Relaxed surfaces of BaBe2N2 (I4/mcm)

Miller indices refer to the conventional cell with roughly a = 5.7 Å, c = 8.1 Å. A slab's termination, or an adsorbate's site, needn't be the most stable one. Unless it was free, the lattice is the bulk crystal's, which may come from another functional.

A (101) slab (6 Ba, 12 Be and 12 N atoms), relaxed in r2SCAN:
30
Lattice="5.6445 0 0 -2.8222 5.0744 0 0 0 28.6693" pbc="T T F"
Be 3.397 2.495 8.324
N 1.92 2.722 8.328
Ba 0.127 4.652 8.295
N -0.892 2.137 8.924
Be 0.756 1.852 9.032
Be 4.923 1.035 10.209
N 0.912 0.803 10.327
Ba 2.782 3.258 10.963
N 3.747 0.383 11.133
Be 2.093 0.278 11.308
Be 0.711 4.696 12.618
N -0.935 4.601 12.818
Ba 0.005 1.742 13.12
N 1.888 4.122 13.62
Be -2.087 3.932 13.765
Be 2.087 3.077 14.905
N 3.757 2.887 15.05
Ba 2.817 0.193 15.55
N 0.935 2.408 15.851
Be -0.711 2.313 16.051
Be 0.729 1.657 17.361
N 4.719 1.552 17.536
Ba 2.862 3.752 17.706
N 1.911 1.132 18.343
Be 3.544 0.9 18.46
Be 2.067 0.083 19.637
N 0.892 4.872 19.745
N -1.92 4.287 20.341
Be 2.248 4.514 20.345
Ba -0.127 2.357 20.375

A (112) slab (8 Ba, 16 Be and 16 N atoms), relaxed in r2SCAN:
40
Lattice="5.8064 0 0 0 7.9825 0 0 0 26.424" pbc="T T F"
Be 1.655 1.996 8.2
N 2.615 5.987 8.685
N 1.316 0.659 8.844
N 1.316 3.333 8.844
Ba 4.251 4.074 8.781
Ba 4.251 7.9 8.781
Be 1.366 4.977 8.925
Be 1.366 6.996 8.925
N 0.18 5.987 9.615
Be 0.609 1.996 9.711
N 5.404 1.996 10.905
Be 5.033 5.987 10.948
Be 4.433 0.963 11.772
Be 4.433 3.028 11.772
Ba 1.562 4.065 11.753
N 4.461 4.656 11.793
N 4.461 7.318 11.793
Ba 1.562 7.908 11.753
Be 3.801 5.987 12.564
N 3.442 1.996 12.66
N 2.684 5.987 13.764
Be 2.325 1.996 13.86
N 1.665 0.664 14.632
N 1.665 3.327 14.632
Ba 4.564 0.074 14.671
Ba 4.564 3.917 14.671
Be 1.693 4.955 14.652
Be 1.693 7.019 14.652
Be 1.093 1.996 15.477
N 0.722 5.987 15.519
Be 5.517 5.987 16.713
N 0.139 1.996 16.809
Be 4.76 0.986 17.499
Be 4.76 3.005 17.499
Ba 1.874 0.083 17.643
Ba 1.874 3.908 17.643
N 4.81 4.65 17.58
N 4.81 7.324 17.58
N 3.511 1.996 17.739
Be 4.471 5.987 18.224

A (102) slab (14 Ba, 28 Be and 28 N atoms), relaxed in r2SCAN:
70
Lattice="5.6445 0 0 0 14.0917 0 0 0 28.4467" pbc="T T F"
Be 3.302 3.367 8.195
N 1.877 3.835 8.411
Be 0.738 2.723 8.691
N 4.72 3.088 8.727
Ba 0.05 5.569 8.802
Ba 5.552 13.075 9.243
N 0.833 1.328 9.633
Be 4.829 1.694 9.58
Be 0.582 8.362 9.884
N 4.76 8.657 9.998
Be 2.107 0.514 10.23
N 3.739 0.757 10.371
Be 3.592 7.584 10.382
N 1.936 7.843 10.352
Ba 2.901 10.44 10.814
Ba 2.749 3.496 10.947
N 1.858 13.136 11.111
Be 2.107 6.424 11.242
Be 3.495 13.446 11.236
N 3.757 6.207 11.34
N 4.702 12.514 11.858
Be 4.939 5.331 12.031
N 0.951 5.531 11.987
Be 0.734 12.305 11.976
Ba 0.003 1.27 12.489
Ba 5.631 8.226 12.639
Be 4.919 11.2 12.892
N 0.941 11.047 13.045
Be 0.719 4.256 13.05
N 4.717 4.065 13.159
N 3.754 10.27 13.583
Be 3.558 3.11 13.812
N 1.891 3.379 13.815
Be 2.101 10.133 13.757
Ba 2.859 6.046 14.176
Ba 2.785 13.093 14.271
N 3.753 1.669 14.631
Be 2.087 1.938 14.635
Be 3.544 9.007 14.69
N 1.89 8.87 14.864
N 0.928 0.983 15.288
Be 4.925 0.793 15.397
N 4.704 8.093 15.402
Be 0.725 7.94 15.554
Ba 0.013 10.913 15.808
Ba 5.642 3.778 15.958
Be 0.706 13.809 16.416
Be 4.91 6.835 16.47
N 4.694 13.608 16.459
N 0.942 6.626 16.589
N 1.887 12.933 17.106
Be 2.15 5.693 17.21
Be 3.537 12.716 17.205
N 3.786 6.004 17.336
Ba 2.895 1.552 17.5
Ba 2.743 8.7 17.633
N 1.906 4.291 18.076
N 3.708 11.297 18.094
Be 2.052 11.556 18.065
Be 3.537 4.534 18.217
N 0.884 10.483 18.449
Be 5.062 10.777 18.563
N 4.812 3.72 18.814
Be 0.815 3.354 18.866
Ba 0.093 6.065 19.203
Ba 5.594 13.57 19.645
N 0.924 1.961 19.72
Be 4.907 2.325 19.756
N 3.767 1.213 20.035
Be 2.343 1.682 20.251

A (314) slab (16 Ba, 32 Be and 32 N atoms), relaxed in r2SCAN:
80
Lattice="5.8064 0 0 -0.3193 16.985 0 0 0 27.1552" pbc="T T F"
Ba 0.898 1.587 7.873
N 4.099 0.867 8.133
Be 2.883 16.715 8.472
Be 4.011 2.426 8.562
N 5.276 3.488 8.598
Be 4.039 4.346 9.182
Ba 1.138 5.205 9.293
Ba 3.729 13.745 9.315
N 2.041 15.848 9.405
N 2.837 3.205 9.494
Be 4.377 7.383 9.546
N 1.183 13.071 9.585
N 4.033 5.914 9.694
Be 0.252 11.945 9.878
Be 0.978 14.656 9.853
Be 1.013 16.61 10.503
N 4.043 8.407 10.627
Be 1.906 2.681 10.712
N 5.103 11.147 10.761
Ba 4.305 0.648 10.905
Ba 1.228 9.035 10.884
Be 3.34 6.824 10.966
N -0.021 15.377 10.985
N 1.4 1.131 11.11
Be 4.05 9.95 11.126
Be 4.004 11.881 11.815
N 1.356 3.631 12.01
N 2.289 6.449 12.067
Be 4.73 14.909 12.12
Ba 4.267 4.159 12.15
Be 0.764 2.114 12.305
N 3.024 10.602 12.295
N 3.974 13.426 12.326
Ba 1.176 12.873 12.368
Be 1.313 5.166 12.516
Be 1.279 7.11 13.203
N 5.513 1.655 13.481
Be 2.002 10.156 13.507
N 4.244 15.804 13.48
Ba 1.227 16.477 13.494
Be 3.485 14.332 13.648
N 0.294 5.849 13.675
Ba 4.26 8.011 13.661
N 1.243 8.684 13.675
Be 4.528 0.393 13.952
Be 4.493 2.337 14.64
Be 5.042 5.389 14.85
N 1.513 11.062 14.829
Ba 4.311 11.615 14.787
N 2.463 13.886 14.86
Ba 1.539 3.344 15.005
Be 0.757 9.579 15.036
N 3.518 1.054 15.088
N 4.45 3.872 15.145
Be 1.483 12.607 15.34
N 4.406 6.372 16.045
Be 1.437 14.538 16.029
Be 2.466 0.679 16.19
N 5.508 9.111 16.171
Ba 1.501 6.855 16.25
Ba 4.259 15.453 16.271
Be 3.901 4.822 16.443
N 0.384 13.341 16.394
N 1.444 16.081 16.528
Be 4.474 7.878 16.653
Be 4.509 9.832 17.302
Be 5.235 12.543 17.277
N 1.774 1.589 17.461
Be 1.43 0.12 17.609
N 4.304 11.417 17.571
N 2.969 4.298 17.661
N 3.446 8.64 17.75
Ba 1.758 10.743 17.841
Ba 4.668 2.298 17.862
Be 1.768 3.157 17.973
N 0.531 4.016 18.557
Be 1.796 5.077 18.593
Be 2.604 7.773 18.684
N 1.708 6.636 19.022
Ba 4.908 5.916 19.282

A (213) slab (12 Ba, 24 Be and 24 N atoms), relaxed in r2SCAN:
60
Lattice="5.8064 0 0 2.7435 12.3196 0 0 0 27.0649" pbc="T T F"
Ba 6.74 8.848 8.12
N 4.147 8.149 8.457
N 5.298 10.813 8.617
Be 4.043 9.748 8.706
Be 3.255 7.054 8.921
Ba 4.22 0.281 9.125
Be 1.658 2.467 9.138
Be 4.057 11.727 9.104
N 1.297 1.024 9.438
N 2.862 10.618 9.549
N 2.425 6.317 9.971
N 1.319 3.606 10.095
Ba 4.315 4.309 10.25
Be 1.345 5.195 10.439
Be 0.596 2.078 10.592
Be 7.726 10.245 10.815
Be 7.177 7.183 10.961
Ba 4.32 8.269 11.245
N 7.213 8.747 11.383
N 6.152 5.97 11.555
N 5.345 1.831 11.724
N 7.176 11.336 11.994
Ba 4.275 11.888 12.071
Be 4.382 0.603 12.322
Be 6.579 9.863 12.46
Be 4.329 2.617 12.774
Be 5.091 5.683 12.772
Ba 1.493 3.573 13.109
N 4.298 4.232 13.085
N 3.357 1.408 13.394
N 5.512 9.547 13.671
N 4.571 6.723 13.98
Ba 7.376 7.383 13.956
Be 3.778 5.272 14.293
Be 4.54 8.339 14.291
Be 2.291 1.093 14.605
Be 4.487 10.352 14.743
Ba 7.338 11.387 14.994
N 4.437 11.939 15.071
N 3.524 9.125 15.341
N 2.718 4.985 15.51
N 1.657 2.209 15.682
Ba 4.55 2.687 15.82
Be 1.693 3.773 16.104
Be 1.143 0.711 16.25
Be 2.467 8.877 16.473
Be 1.718 5.76 16.626
Ba 4.554 6.646 16.815
N 1.744 7.349 16.97
N 6.444 4.638 17.094
N 0.201 0.338 17.516
N 7.572 9.932 17.627
Be 7.211 8.489 17.927
Ba 4.649 10.674 17.94
Be 7.556 11.548 17.96
Be 5.614 3.901 18.144
N 3.571 0.143 18.448
Be 4.827 1.208 18.359
N 4.723 2.807 18.608
Ba 2.129 2.107 18.945
